Relaxed crystal structures

HfTi3N4 (Cmmm), relaxed in PBEsol:
{"group": "Cmmm", "cell": {"a": 6.06, "b": 8.575, "c": 3.039}, "sites": [["Hf", "2a", 0, 0, 0], ["Ti", "2b", 0.5, 0, 0], ["Ti", "4f", 0.25, 0.25, 0.5], ["N", "4h", 0.2585, 0, 0.5], ["N", "4i", 0, 0.2543, 0]]}

Ti6Sn2N (P-3m1), relaxed in r2SCAN:
{"group": "P-3m1", "cell": {"a": 5.913, "c": 4.803}, "sites": [["Ti", "6i", 0.1627, 0.8373, 0.2574], ["Sn", "2d", "1/3", "2/3", 0.7564], ["N", "1a", 0, 0, 0]]}

Ti6Sn2N (P-3m1), no spin, relaxed in r2SCAN:
{"group": "P-3m1", "cell": {"a": 5.919, "c": 4.778}, "sites": [["Ti", "6i", 0.1626, 0.8374, 0.2592], ["Sn", "2d", "1/3", "2/3", 0.7573], ["N", "1a", 0, 0, 0]]}

Ti6Zn2N (P-3m1), no spin, relaxed in r2SCAN:
{"group": "P-3m1", "cell": {"a": 5.715, "c": 4.685}, "sites": [["Ti", "6i", 0.1695, 0.8305, 0.2533], ["Zn", "2d", "1/3", "2/3", 0.7483], ["N", "1a", 0, 0, 0]]}
